Relaxed structures from a DFT study of B substituting for Si at the (211) twin boundary in C11b WSi2

They can include metastable forms and reference structures, such as a clean host or a free molecule. Learned potentials proposed many of the starting structures, and made any amorphous part.

A periodic cell (BSi107W54), relaxed in r2SCAN with the first 27 atoms held:
162
Lattice="9.3358 3.9674 0 -2.8725 7.9348 0 0 0 25.8618" pbc="T T T"
W 0.801 2.884 0
Si 3.208 4.11 0
Si 0.976 5.38 0
Si 8.158 5.38 0
W 2.955 6.852 0
Si -1.82 8.077 0
Si 5.362 8.077 0
Si 3.13 9.347 0
W 5.109 10.819 0
Si 2.856 1.69 1.214
Si 5.011 5.657 1.214
Si 7.165 9.625 1.214
W 5.042 3.079 1.57
W 0.015 7.047 1.57
W 7.197 7.046 1.57
Si 0.013 4.447 1.991
Si 7.195 4.447 1.991
Si 2.168 8.414 1.991
Si 0.013 4.447 23.871
Si 7.195 4.447 23.871
Si 2.168 8.414 23.871
W 5.042 3.079 24.292
W 0.015 7.047 24.292
W 7.197 7.046 24.292
Si 2.856 1.69 24.648
Si 5.011 5.657 24.648
Si 7.165 9.625 24.648
Si 0.035 1.905 2.452
Si 2.189 5.872 2.453
Si 4.343 9.84 2.453
W 2.144 3.312 2.962
W 4.298 7.279 2.963
W 6.453 11.247 2.962
Si 4.287 4.708 3.431
Si -0.739 8.676 3.429
Si 6.441 8.675 3.429
Si 4.316 2.174 3.869
Si -0.71 6.141 3.867
Si 6.47 6.14 3.869
W -0.717 3.568 4.347
W 6.464 3.568 4.348
W 1.437 7.536 4.348
Si 1.433 4.984 4.849
Si 8.614 4.983 4.848
Si 3.586 8.951 4.851
Si 1.447 2.44 5.277
Si 3.6 6.408 5.279
Si 5.755 10.374 5.276
W 3.595 3.836 5.778
W -1.43 7.804 5.776
W 5.751 7.802 5.776
Si -1.436 5.234 6.244
Si 0.718 9.203 6.248
Si 5.741 5.232 6.254
Si 5.75 2.697 6.713
Si 0.725 6.667 6.71
Si 7.907 6.664 6.706
W 0.72 4.097 7.173
W 7.901 4.095 7.171
W 2.872 8.065 7.176
Si 0.718 1.526 7.677
Si 2.87 5.493 7.679
Si 5.023 9.459 7.676
Si 2.886 2.95 8.114
Si -2.143 6.917 8.101
Si 5.037 6.913 8.104
W 5.03 4.361 8.606
W 0.007 8.332 8.603
W 7.187 8.331 8.598
Si 0 5.76 9.083
Si 7.18 5.756 9.081
Si 2.145 9.734 9.107
Si 0.033 3.224 9.519
Si 7.206 3.224 9.518
Si 2.184 7.199 9.527
W 0.017 0.652 9.984
W 2.173 4.62 9.992
W 4.325 8.584 9.988
Si 2.126 2.073 10.53
Si 4.286 6.008 10.492
Si 6.444 9.993 10.496
Si 6.464 7.45 10.952
Si -0.711 7.467 10.953
Si 4.247 3.444 11.079
W 6.457 4.848 11.369
W -0.719 4.855 11.372
W 1.409 8.854 11.417
Si -0.676 2.283 11.731
Si 1.461 6.243 11.727
Si 3.621 10.215 11.719
W 1.442 1.118 12.931
B 3.489 2.473 12.931
Si 1.209 3.767 12.931
Si 8.318 3.836 12.93
W 3.509 5.02 12.931
Si -1.684 6.54 12.931
Si 5.475 6.512 12.931
Si 3.273 7.794 12.93
W 5.676 9.015 12.931
Si -0.677 2.282 14.131
Si 1.46 6.242 14.135
Si 3.62 10.214 14.143
W 1.408 8.853 14.445
W 6.457 4.847 14.493
W -0.72 4.855 14.491
Si 4.247 3.443 14.784
Si 6.464 7.45 14.91
Si -0.712 7.467 14.909
Si 2.125 2.073 15.332
Si 4.285 6.008 15.37
Si 6.443 9.992 15.366
W 0.017 0.652 15.878
W 2.172 4.62 15.87
W 4.325 8.583 15.875
Si 0.033 3.224 16.343
Si 7.206 3.223 16.344
Si 2.184 7.199 16.335
Si 0 5.76 16.779
Si 7.18 5.756 16.78
Si 2.144 9.733 16.755
W 5.03 4.361 17.256
W 0.007 8.331 17.259
W 7.187 8.33 17.264
Si 2.886 2.95 17.748
Si -2.143 6.916 17.761
Si 5.037 6.913 17.758
Si 0.718 1.526 18.185
Si 2.87 5.492 18.183
Si 5.023 9.458 18.186
W 0.72 4.097 18.69
W 7.901 4.095 18.691
W 2.872 8.065 18.686
Si 5.75 2.696 19.149
Si 0.725 6.667 19.152
Si 7.907 6.664 19.155
Si -1.436 5.234 19.619
Si 5.742 5.231 19.608
Si 0.718 9.203 19.614
W 3.595 3.835 20.084
W -1.43 7.803 20.086
W 5.751 7.802 20.086
Si 1.447 2.44 20.585
Si 3.6 6.407 20.583
Si 5.755 10.374 20.585
Si 1.433 4.984 21.013
Si 8.614 4.983 21.014
Si 3.586 8.95 21.011
W -0.716 3.568 21.515
W 6.464 3.568 21.514
W 1.438 7.536 21.515
Si 4.317 2.174 21.993
Si -0.71 6.141 21.995
Si 6.471 6.14 21.993
Si 4.287 4.708 22.431
Si -0.739 8.676 22.432
Si 6.441 8.675 22.432
W 2.144 3.312 22.9
W 4.298 7.279 22.899
W 6.453 11.247 22.9
Si 0.036 1.905 23.41
Si 2.19 5.872 23.409
Si 4.344 9.84 23.409

A periodic cell (BSi107W54), relaxed in r2SCAN with the first 27 atoms held:
162
Lattice="9.3358 3.9674 0 -2.8725 7.9348 0 0 0 25.8618" pbc="T T T"
W 0.801 2.884 0
Si 3.208 4.11 0
Si 0.976 5.38 0
Si 8.158 5.38 0
W 2.955 6.852 0
Si -1.82 8.077 0
Si 5.362 8.077 0
Si 3.13 9.347 0
W 5.109 10.819 0
Si 2.856 1.69 1.214
Si 5.011 5.657 1.214
Si 7.165 9.625 1.214
W 5.042 3.079 1.57
W 0.015 7.047 1.57
W 7.197 7.046 1.57
Si 0.013 4.447 1.991
Si 7.195 4.447 1.991
Si 2.168 8.414 1.991
Si 0.013 4.447 23.871
Si 7.195 4.447 23.871
Si 2.168 8.414 23.871
W 5.042 3.079 24.292
W 0.015 7.047 24.292
W 7.197 7.046 24.292
Si 2.856 1.69 24.648
Si 5.011 5.657 24.648
Si 7.165 9.625 24.648
Si 0.035 1.905 2.452
Si 2.189 5.873 2.453
Si 4.342 9.839 2.454
W 2.143 3.312 2.963
W 4.297 7.279 2.965
W 6.452 11.246 2.963
Si 4.287 4.708 3.432
Si -0.74 8.676 3.43
Si 6.441 8.675 3.43
Si 4.316 2.174 3.87
Si -0.71 6.142 3.868
Si 6.47 6.14 3.868
W -0.717 3.569 4.349
W 6.464 3.567 4.349
W 1.436 7.536 4.349
Si 8.614 4.982 4.848
Si 1.433 4.984 4.851
Si 3.583 8.947 4.858
Si 1.447 2.44 5.277
Si 3.598 6.407 5.283
Si 5.754 10.374 5.276
W 3.594 3.837 5.78
W -1.431 7.803 5.776
W 5.751 7.802 5.778
Si -1.436 5.235 6.243
Si 5.742 5.234 6.245
Si 0.717 9.202 6.25
Si 5.749 2.696 6.712
Si 0.728 6.667 6.713
Si 7.906 6.665 6.706
W 0.721 4.096 7.176
W 7.899 4.096 7.172
W 2.87 8.061 7.183
Si 0.717 1.525 7.676
Si 2.86 5.498 7.702
Si 5.022 9.457 7.675
Si 2.882 2.955 8.109
Si -2.142 6.917 8.104
Si 5.031 6.917 8.107
W 5.025 4.363 8.601
W 0.004 8.332 8.602
W 7.186 8.331 8.599
Si -0.002 5.763 9.075
Si 7.185 5.758 9.079
Si 2.152 9.714 9.085
Si 0.035 3.228 9.517
Si 7.212 3.222 9.517
Si 2.156 7.165 9.614
W 0.022 0.651 9.985
W 4.323 8.584 9.993
W 2.147 4.653 10.052
Si 2.122 2.052 10.502
Si 4.281 6.029 10.502
Si 6.443 9.997 10.497
Si 4.304 3.481 10.942
Si -0.653 7.422 10.967
Si 6.473 7.462 10.952
W -0.692 4.871 11.364
W 6.46 4.857 11.366
W 1.426 8.816 11.375
B 1.481 6.197 11.606
Si -0.688 2.28 11.718
Si 3.613 10.216 11.723
Si 3.222 7.733 12.843
W 1.364 1.075 12.925
Si 3.33 2.558 12.926
Si 8.3 3.823 12.931
Si 1.141 3.866 12.853
W 3.498 5.059 12.899
Si -1.688 6.521 12.92
Si 5.481 6.525 12.931
W 5.672 9.02 12.926
Si 1.441 6.245 13.969
Si -0.678 2.286 14.135
Si 3.613 10.199 14.136
W -0.717 4.856 14.481
W 6.458 4.855 14.491
W 1.434 8.819 14.476
Si 4.302 3.497 14.901
Si -0.712 7.45 14.904
Si 6.461 7.457 14.909
Si 2.125 2.064 15.352
Si 4.274 6.031 15.358
Si 6.439 9.995 15.363
W 0.017 0.654 15.876
W 2.167 4.631 15.859
W 4.329 8.589 15.882
Si 0.034 3.23 16.337
Si 7.212 3.224 16.342
Si 2.175 7.182 16.299
Si 0.005 5.762 16.767
Si 7.182 5.761 16.78
Si 2.153 9.723 16.775
W 5.032 4.366 17.258
W 0.004 8.334 17.254
W 7.189 8.333 17.262
Si 2.879 2.959 17.743
Si -2.141 6.918 17.757
Si 5.036 6.917 17.757
Si 0.717 1.528 18.184
Si 2.866 5.497 18.174
Si 5.025 9.461 18.187
W 0.719 4.099 18.687
W 7.901 4.098 18.691
W 2.871 8.063 18.683
Si 0.726 6.668 19.147
Si 5.751 2.699 19.15
Si 7.907 6.667 19.154
Si -1.435 5.236 19.616
Si 5.744 5.235 19.616
Si 0.718 9.205 19.611
W 3.596 3.837 20.081
W -1.429 7.805 20.084
W 5.751 7.804 20.085
Si 1.447 2.442 20.583
Si 3.6 6.408 20.581
Si 5.755 10.376 20.585
Si 1.433 4.985 21.01
Si 8.615 4.984 21.013
Si 3.586 8.951 21.008
W -0.716 3.57 21.515
W 6.464 3.569 21.514
W 1.438 7.537 21.513
Si 4.317 2.175 21.992
Si -0.709 6.142 21.994
Si 6.471 6.141 21.994
Si 4.287 4.709 22.43
Si -0.739 8.677 22.431
Si 6.442 8.676 22.432
W 2.144 3.313 22.898
W 4.298 7.28 22.898
W 6.453 11.247 22.899
Si 0.036 1.905 23.409
Si 2.19 5.873 23.408
Si 4.344 9.84 23.408

A periodic cell (BSi107W54), relaxed in r2SCAN with the first 27 atoms held:
162
Lattice="9.3358 3.9674 0 -2.8725 7.9348 0 0 0 25.8618" pbc="T T T"
W 0.801 2.884 0
Si 3.208 4.11 0
Si 0.976 5.38 0
Si 8.158 5.38 0
W 2.955 6.852 0
Si -1.82 8.077 0
Si 5.362 8.077 0
Si 3.13 9.347 0
W 5.109 10.819 0
Si 2.856 1.69 1.214
Si 5.011 5.657 1.214
Si 7.165 9.625 1.214
W 5.042 3.079 1.57
W 0.015 7.047 1.57
W 7.197 7.046 1.57
Si 0.013 4.447 1.991
Si 7.195 4.447 1.991
Si 2.168 8.414 1.991
Si 0.013 4.447 23.871
Si 7.195 4.447 23.871
Si 2.168 8.414 23.871
W 5.042 3.079 24.292
W 0.015 7.047 24.292
W 7.197 7.046 24.292
Si 2.856 1.69 24.648
Si 5.011 5.657 24.648
Si 7.165 9.625 24.648
Si 0.035 1.905 2.447
Si 2.19 5.872 2.446
Si 4.344 9.84 2.447
W 2.144 3.313 2.956
W 4.298 7.28 2.956
W 6.453 11.248 2.957
Si 4.287 4.709 3.424
Si -0.741 8.676 3.424
Si 6.441 8.676 3.425
Si 4.317 2.174 3.862
Si -0.711 6.141 3.863
Si 6.47 6.141 3.864
W -0.717 3.568 4.341
W 6.464 3.568 4.341
W 1.437 7.535 4.339
Si 1.432 4.984 4.84
Si 8.612 4.984 4.843
Si 3.587 8.952 4.842
Si 1.445 2.439 5.267
Si 3.601 6.408 5.268
Si 5.753 10.375 5.27
W 3.596 3.836 5.765
W -1.431 7.804 5.767
W 5.749 7.803 5.766
Si -1.44 5.234 6.236
Si 5.743 5.234 6.237
Si 0.718 9.202 6.232
Si 5.75 2.699 6.704
Si 0.725 6.666 6.695
Si 7.902 6.664 6.702
W 0.717 4.097 7.158
W 7.898 4.098 7.162
W 2.87 8.063 7.159
Si 0.713 1.527 7.661
Si 2.87 5.494 7.661
Si 5.021 9.464 7.666
Si 2.884 2.945 8.087
Si -2.151 6.916 8.091
Si 5.037 6.911 8.094
W 5.026 4.361 8.59
W 0.004 8.334 8.586
W 7.184 8.329 8.59
Si -0.004 5.758 9.054
Si 7.169 5.758 9.082
Si 2.153 9.726 9.077
Si 0.023 3.221 9.505
Si 7.2 3.225 9.527
Si 2.197 7.193 9.506
W 4.33 8.591 9.945
W 0.015 0.659 9.965
W 2.175 4.612 9.956
Si 2.124 2.058 10.49
Si 4.278 6.037 10.515
Si 6.425 9.999 10.486
Si -0.747 7.46 10.923
Si 4.31 3.483 10.951
Si 6.438 7.454 10.974
W -0.731 4.852 11.347
W 6.446 4.847 11.38
W 1.423 8.785 11.394
Si 1.396 6.196 11.645
Si -0.714 2.267 11.713
Si 3.631 10.148 11.735
W 1.34 1.089 12.931
Si 3.319 2.556 12.931
Si 1.079 3.82 12.931
Si 8.273 3.793 12.931
W 3.474 5.052 12.931
Si -1.66 6.525 12.931
Si 5.346 6.595 12.931
B 2.378 7.406 12.931
W 5.762 9.076 12.931
Si -0.714 2.267 14.149
Si 3.63 10.147 14.127
Si 1.396 6.196 14.216
W 6.445 4.846 14.483
W -0.731 4.852 14.515
W 1.423 8.784 14.469
Si 4.309 3.483 14.912
Si -0.748 7.46 14.94
Si 6.438 7.454 14.888
Si 4.277 6.037 15.348
Si 2.124 2.058 15.372
Si 6.424 9.999 15.376
W 0.014 0.659 15.897
W 2.175 4.612 15.907
W 4.329 8.591 15.917
Si 7.2 3.225 16.336
Si 0.023 3.22 16.358
Si 2.197 7.192 16.357
Si -0.004 5.758 16.808
Si 7.169 5.758 16.779
Si 2.153 9.726 16.785
W 5.026 4.361 17.272
W 0.004 8.334 17.275
W 7.183 8.329 17.271
Si 2.884 2.945 17.775
Si -2.151 6.916 17.771
Si 5.037 6.911 17.768
Si 0.713 1.527 18.201
Si 2.87 5.493 18.201
Si 5.021 9.464 18.197
W 0.717 4.096 18.705
W 7.898 4.097 18.701
W 2.87 8.063 18.704
Si 5.75 2.699 19.158
Si 0.725 6.666 19.167
Si 7.902 6.664 19.16
Si -1.44 5.234 19.626
Si 5.743 5.234 19.625
Si 0.718 9.201 19.63
W 3.595 3.836 20.097
W -1.431 7.803 20.095
W 5.749 7.803 20.096
Si 1.445 2.439 20.595
Si 3.601 6.408 20.594
Si 5.753 10.375 20.592
Si 1.432 4.984 21.022
Si 8.612 4.984 21.019
Si 3.587 8.952 21.02
W -0.717 3.568 21.522
W 6.464 3.568 21.522
W 1.438 7.535 21.523
Si 4.317 2.174 22
Si -0.711 6.141 21.999
Si 6.47 6.141 21.998
Si 4.287 4.709 22.438
Si -0.741 8.676 22.437
Si 6.441 8.676 22.436
W 2.144 3.313 22.905
W 4.299 7.28 22.906
W 6.453 11.248 22.904
Si 0.036 1.905 23.414
Si 2.191 5.872 23.416
Si 4.345 9.84 23.415

A periodic cell (BSi107W54), relaxed in r2SCAN with the first 27 atoms held:
162
Lattice="9.3358 3.9674 0 -2.8725 7.9348 0 0 0 25.8618" pbc="T T T"
W 0.801 2.884 0
Si 3.208 4.11 0
Si 0.976 5.38 0
Si 8.158 5.38 0
W 2.955 6.852 0
Si -1.82 8.077 0
Si 5.362 8.077 0
Si 3.13 9.347 0
W 5.109 10.819 0
Si 2.856 1.69 1.214
Si 5.011 5.657 1.214
Si 7.165 9.625 1.214
W 5.042 3.079 1.57
W 0.015 7.047 1.57
W 7.197 7.046 1.57
Si 0.013 4.447 1.991
Si 7.195 4.447 1.991
Si 2.168 8.414 1.991
Si 0.013 4.447 23.871
Si 7.195 4.447 23.871
Si 2.168 8.414 23.871
W 5.042 3.079 24.292
W 0.015 7.047 24.292
W 7.197 7.046 24.292
Si 2.856 1.69 24.648
Si 5.011 5.657 24.648
Si 7.165 9.625 24.648
Si 0.033 1.903 2.452
Si 2.185 5.87 2.454
Si 4.34 9.838 2.452
W 2.139 3.309 2.963
W 4.293 7.276 2.962
W 6.449 11.244 2.962
Si 4.282 4.705 3.429
Si -0.744 8.673 3.43
Si 6.437 8.672 3.428
Si 4.309 2.169 3.87
Si -0.716 6.138 3.867
Si 6.465 6.137 3.866
W -0.724 3.564 4.346
W 6.458 3.563 4.347
W 1.43 7.531 4.35
Si 8.607 4.977 4.847
Si 3.578 8.945 4.848
Si 1.424 4.979 4.851
Si 1.437 2.435 5.278
Si 3.59 6.401 5.276
Si 5.746 10.367 5.275
W 3.585 3.828 5.777
W -1.44 7.797 5.775
W 5.74 7.795 5.772
Si -1.446 5.229 6.245
Si 5.733 5.227 6.242
Si 0.702 9.193 6.257
Si 5.739 2.689 6.707
Si 0.71 6.658 6.717
Si 7.897 6.656 6.703
W 0.705 4.089 7.173
W 7.889 4.087 7.17
W 2.859 8.056 7.173
Si 0.703 1.511 7.674
Si 2.853 5.484 7.676
Si 5.012 9.451 7.673
Si 2.864 2.935 8.108
Si -2.152 6.906 8.107
Si 5.024 6.906 8.1
W 5.016 4.353 8.595
W -0.024 8.309 8.626
W 7.165 8.319 8.588
Si 7.171 5.745 9.076
Si -0.035 5.773 9.115
Si 2.133 9.71 9.084
Si 0.023 3.205 9.502
Si 7.205 3.214 9.518
Si 2.157 7.181 9.519
W 0.022 0.628 9.992
W 2.156 4.614 9.988
W 4.308 8.58 9.989
Si 2.107 2.021 10.495
Si 4.255 6.02 10.496
Si 6.464 10 10.477
Si 4.282 3.477 10.938
Si 6.44 7.444 10.933
B -0.801 7.67 10.997
W -0.737 4.8 11.335
W 6.44 4.843 11.363
W 1.377 8.801 11.364
Si -0.714 2.27 11.706
Si 1.347 6.263 11.688
Si 3.59 10.207 11.719
Si -1.6 6.566 12.756
W 1.369 1.088 12.897
Si 3.34 2.559 12.935
Si 1.12 3.826 12.866
Si 8.317 3.811 12.919
W 3.513 5.054 12.927
Si 5.492 6.529 12.932
Si 3.266 7.79 12.878
W 5.697 9.03 12.919
Si -0.671 2.294 14.13
Si 1.494 6.258 14.122
Si 3.636 10.216 14.135
W -0.712 4.883 14.46
W 6.476 4.863 14.49
W 1.449 8.831 14.489
Si 4.32 3.498 14.909
Si -0.725 7.457 14.868
Si 6.479 7.474 14.899
Si 6.454 10.013 15.331
Si 2.142 2.068 15.362
Si 4.296 6.038 15.364
W 0.032 0.666 15.868
W 2.185 4.632 15.88
W 4.343 8.598 15.883
Si 0.042 3.245 16.329
Si 7.23 3.233 16.342
Si 2.197 7.201 16.339
Si 0.01 5.774 16.766
Si 7.194 5.771 16.777
Si 2.169 9.736 16.782
W 5.047 4.374 17.262
W 0.017 8.342 17.255
W 7.202 8.344 17.255
Si 2.894 2.959 17.757
Si -2.132 6.927 17.75
Si 5.051 6.926 17.759
Si 0.726 1.536 18.182
Si 2.881 5.502 18.187
Si 5.038 9.469 18.186
W 0.728 4.106 18.688
W 7.912 4.106 18.689
W 2.884 8.072 18.691
Si 5.763 2.706 19.155
Si 0.734 6.673 19.151
Si 7.916 6.675 19.151
Si -1.427 5.243 19.614
Si 5.755 5.242 19.618
Si 0.726 9.208 19.614
W 3.605 3.842 20.085
W -1.422 7.81 20.083
W 5.76 7.811 20.085
Si 1.453 2.447 20.583
Si 3.608 6.413 20.586
Si 5.763 10.382 20.585
Si 1.439 4.989 21.012
Si 8.621 4.989 21.013
Si 3.594 8.956 21.014
W -0.711 3.574 21.515
W 6.471 3.573 21.515
W 1.443 7.54 21.515
Si 4.321 2.177 21.994
Si -0.705 6.145 21.993
Si 6.476 6.145 21.994
Si 4.291 4.712 22.432
Si -0.735 8.68 22.431
Si 6.446 8.68 22.432
W 2.148 3.315 22.899
W 4.303 7.282 22.9
W 6.457 11.25 22.9
Si 0.038 1.907 23.41
Si 2.192 5.875 23.41
Si 4.347 9.842 23.411

A periodic cell (BSi107W54), relaxed in r2SCAN with the first 27 atoms held:
162
Lattice="9.3358 3.9674 0 -2.8725 7.9348 0 0 0 25.8618" pbc="T T T"
W 0.801 2.884 0
Si 3.208 4.11 0
Si 0.976 5.38 0
Si 8.158 5.38 0
W 2.955 6.852 0
Si -1.82 8.077 0
Si 5.362 8.077 0
Si 3.13 9.347 0
W 5.109 10.819 0
Si 2.856 1.69 1.214
Si 5.011 5.657 1.214
Si 7.165 9.625 1.214
W 5.042 3.079 1.57
W 0.015 7.047 1.57
W 7.197 7.046 1.57
Si 0.013 4.447 1.991
Si 7.195 4.447 1.991
Si 2.168 8.414 1.991
Si 0.013 4.447 23.871
Si 7.195 4.447 23.871
Si 2.168 8.414 23.871
W 5.042 3.079 24.292
W 0.015 7.047 24.292
W 7.197 7.046 24.292
Si 2.856 1.69 24.648
Si 5.011 5.657 24.648
Si 7.165 9.625 24.648
Si 0.035 1.904 2.451
Si 2.188 5.872 2.453
Si 4.341 9.839 2.455
W 2.142 3.312 2.959
W 4.296 7.279 2.963
W 6.451 11.246 2.959
Si 4.285 4.71 3.43
Si -0.741 8.676 3.428
Si 6.439 8.675 3.427
Si 4.313 2.176 3.871
Si -0.711 6.14 3.866
Si 6.468 6.14 3.866
W -0.719 3.567 4.342
W 6.462 3.567 4.346
W 1.436 7.536 4.346
Si 8.611 4.982 4.845
Si 1.433 4.984 4.851
Si 3.579 8.948 4.859
Si 1.445 2.439 5.274
Si 3.593 6.406 5.285
Si 5.752 10.372 5.273
W 3.592 3.837 5.773
W -1.432 7.802 5.77
W 5.747 7.803 5.771
Si -1.437 5.235 6.24
Si 5.736 5.234 6.241
Si 0.715 9.198 6.242
Si 5.743 2.693 6.708
Si 0.725 6.663 6.71
Si 7.904 6.663 6.701
W 0.713 4.094 7.162
W 7.896 4.093 7.164
W 2.859 8.052 7.196
Si 0.719 1.522 7.668
Si 2.841 5.533 7.729
Si 5.016 9.454 7.669
Si 2.884 2.949 8.089
Si -2.14 6.915 8.095
Si 5.025 6.916 8.096
W 5.025 4.368 8.585
W 0.015 8.319 8.596
W 7.18 8.334 8.589
Si 0.045 5.78 9.076
Si 7.165 5.758 9.067
Si 2.146 9.692 9.065
Si 0.02 3.225 9.498
Si 7.193 3.218 9.502
B 2.167 7.379 9.514
W 0.006 0.648 9.973
W 2.165 4.59 9.968
W 4.291 8.572 9.975
Si 4.203 6.054 10.441
Si 2.118 2.059 10.474
Si 6.421 9.991 10.476
Si 4.298 3.488 10.919
Si -0.729 7.452 10.931
Si 6.446 7.457 10.929
W 1.431 8.81 11.326
W -0.727 4.857 11.35
W 6.438 4.856 11.353
Si 1.524 6.308 11.558
Si -0.705 2.281 11.706
Si 3.603 10.215 11.707
W 1.358 1.082 12.922
Si 3.339 2.551 12.907
Si 1.119 3.845 12.876
Si 8.287 3.829 12.902
W 3.506 5.051 12.915
Si -1.687 6.521 12.918
Si 5.484 6.522 12.917
Si 3.257 7.785 12.882
W 5.665 9.02 12.922
Si -0.684 2.28 14.131
Si 1.469 6.231 14.098
Si 3.62 10.211 14.133
W -0.716 4.856 14.484
W 6.457 4.857 14.489
W 1.436 8.819 14.476
Si 4.303 3.487 14.902
Si -0.718 7.454 14.904
Si 6.46 7.456 14.905
Si 2.128 2.062 15.359
Si 4.282 6.029 15.364
Si 6.44 9.996 15.363
W 0.02 0.655 15.879
W 2.176 4.623 15.879
W 4.329 8.59 15.881
Si 0.034 3.226 16.341
Si 7.214 3.226 16.343
Si 2.185 7.189 16.331
Si 0.004 5.76 16.778
Si 7.184 5.761 16.78
Si 2.156 9.725 16.777
W 5.035 4.364 17.261
W 0.009 8.333 17.258
W 7.19 8.333 17.261
Si 2.886 2.951 17.758
Si -2.14 6.918 17.76
Si 5.04 6.918 17.76
Si 0.718 1.526 18.188
Si 2.872 5.494 18.187
Si 5.026 9.461 18.188
W 0.721 4.097 18.691
W 7.903 4.097 18.692
W 2.875 8.064 18.69
Si 5.754 2.699 19.155
Si 0.728 6.667 19.155
Si 7.909 6.666 19.156
Si -1.434 5.235 19.619
Si 5.747 5.235 19.619
Si 0.72 9.202 19.618
W 3.599 3.837 20.086
W -1.427 7.804 20.086
W 5.754 7.804 20.086
Si 1.448 2.441 20.587
Si 3.602 6.408 20.587
Si 5.757 10.376 20.587
Si 1.435 4.984 21.014
Si 8.616 4.984 21.015
Si 3.589 8.951 21.014
W -0.715 3.569 21.516
W 6.466 3.569 21.516
W 1.439 7.536 21.516
Si 4.318 2.174 21.995
Si -0.709 6.142 21.996
Si 6.473 6.141 21.996
Si 4.288 4.709 22.433
Si -0.738 8.677 22.433
Si 6.443 8.676 22.433
W 2.145 3.313 22.9
W 4.3 7.28 22.9
W 6.454 11.247 22.9
Si 0.037 1.905 23.412
Si 2.191 5.873 23.412
Si 4.345 9.84 23.412

A periodic cell (BSi107W54), relaxed in r2SCAN with the first 27 atoms held:
162
Lattice="9.3358 3.9674 0 -2.8725 7.9348 0 0 0 25.8618" pbc="T T T"
W 0.801 2.884 0
Si 3.208 4.11 0
Si 0.976 5.38 0
Si 8.158 5.38 0
W 2.955 6.852 0
Si -1.82 8.077 0
Si 5.362 8.077 0
Si 3.13 9.347 0
W 5.109 10.819 0
Si 2.856 1.69 1.214
Si 5.011 5.657 1.214
Si 7.165 9.625 1.214
W 5.042 3.079 1.57
W 0.015 7.047 1.57
W 7.197 7.046 1.57
Si 0.013 4.447 1.991
Si 7.195 4.447 1.991
Si 2.168 8.414 1.991
Si 0.013 4.447 23.871
Si 7.195 4.447 23.871
Si 2.168 8.414 23.871
W 5.042 3.079 24.292
W 0.015 7.047 24.292
W 7.197 7.046 24.292
Si 2.856 1.69 24.648
Si 5.011 5.657 24.648
Si 7.165 9.625 24.648
Si 0.036 1.905 2.449
Si 2.19 5.872 2.45
Si 4.345 9.839 2.449
W 2.145 3.313 2.958
W 4.3 7.279 2.958
W 6.454 11.247 2.958
Si 4.287 4.708 3.43
Si -0.738 8.677 3.427
Si 6.443 8.676 3.427
Si 4.317 2.174 3.866
Si -0.709 6.141 3.864
Si 6.472 6.141 3.865
W -0.715 3.568 4.343
W 6.467 3.568 4.343
W 1.439 7.536 4.342
Si 1.435 4.982 4.846
Si 8.616 4.984 4.843
Si 3.588 8.95 4.843
Si 1.45 2.441 5.272
Si 3.602 6.406 5.272
Si 5.757 10.374 5.272
W 3.598 3.835 5.772
W -1.427 7.802 5.767
W 5.754 7.803 5.769
Si -1.434 5.234 6.241
Si 5.747 5.234 6.239
Si 0.715 9.206 6.247
Si 5.752 2.697 6.7
Si 0.729 6.664 6.695
Si 7.91 6.668 6.707
W 0.72 4.097 7.165
W 7.903 4.096 7.164
W 2.875 8.063 7.162
Si 0.712 1.528 7.652
Si 2.871 5.489 7.669
Si 5.032 9.458 7.67
Si 2.869 2.938 8.142
Si -2.135 6.918 8.096
Si 5.041 6.915 8.096
W 5.036 4.365 8.587
W 7.189 8.332 8.595
W -0.003 8.353 8.598
Si -0.006 5.753 9.078
Si 7.196 5.761 9.077
Si 2.159 9.728 9.063
Si 0.127 3.187 9.548
Si 7.22 3.228 9.512
Si 2.173 7.187 9.502
W 0.054 0.671 9.966
W 2.173 4.615 9.97
W 4.321 8.587 9.981
B 2.181 1.994 10.21
Si 4.278 6.02 10.485
Si 6.44 9.998 10.485
Si 4.247 3.462 10.911
Si 6.465 7.448 10.943
Si -0.744 7.52 10.947
W 1.376 8.841 11.331
W -0.722 4.842 11.358
W 6.454 4.846 11.36
Si -0.669 2.263 11.709
Si 1.439 6.249 11.696
Si 3.587 10.215 11.712
Si 3.29 2.555 12.887
Si 1.097 3.809 12.919
Si 8.283 3.818 12.936
W 3.502 5.053 12.92
Si -1.69 6.515 12.913
Si 5.479 6.518 12.926
Si 3.236 7.8 12.881
W 5.659 9.015 12.927
W 1.337 1.073 12.955
Si 1.454 6.245 14.132
Si 3.605 10.207 14.138
Si -0.703 2.269 14.151
W -0.733 4.85 14.498
W 6.447 4.853 14.498
W 1.418 8.824 14.487
Si 4.285 3.482 14.891
Si -0.737 7.455 14.907
Si 6.446 7.454 14.914
Si 2.115 2.059 15.366
Si 4.271 6.027 15.369
Si 6.426 9.994 15.372
W 0.007 0.65 15.894
W 2.163 4.621 15.882
W 4.319 8.59 15.89
Si 2.174 7.194 16.342
Si 0.022 3.222 16.352
Si 7.2 3.222 16.351
Si -0.009 5.759 16.785
Si 7.173 5.758 16.789
Si 2.144 9.727 16.781
W 5.023 4.364 17.266
W -0.002 8.331 17.267
W 7.18 8.33 17.271
Si 2.876 2.95 17.763
Si -2.15 6.915 17.767
Si 5.03 6.916 17.766
Si 0.709 1.525 18.197
Si 2.862 5.493 18.192
Si 5.018 9.46 18.194
W 0.714 4.096 18.697
W 7.894 4.095 18.7
W 2.866 8.064 18.696
Si 5.746 2.698 19.159
Si 0.72 6.666 19.159
Si 7.901 6.665 19.162
Si -1.441 5.234 19.624
Si 5.739 5.234 19.622
Si 0.713 9.202 19.622
W 3.592 3.836 20.09
W -1.434 7.803 20.092
W 5.747 7.803 20.092
Si 1.443 2.44 20.591
Si 3.596 6.408 20.59
Si 5.751 10.374 20.591
Si 1.43 4.984 21.018
Si 8.611 4.983 21.019
Si 3.583 8.951 21.017
W -0.719 3.568 21.519
W 6.462 3.568 21.519
W 1.435 7.536 21.519
Si 4.314 2.174 21.998
Si -0.712 6.141 21.998
Si 6.469 6.141 21.998
Si 4.285 4.709 22.435
Si -0.742 8.676 22.436
Si 6.44 8.676 22.436
W 2.143 3.312 22.902
W 4.297 7.279 22.902
W 6.452 11.247 22.903
Si 0.035 1.905 23.414
Si 2.189 5.872 23.413
Si 4.343 9.84 23.413
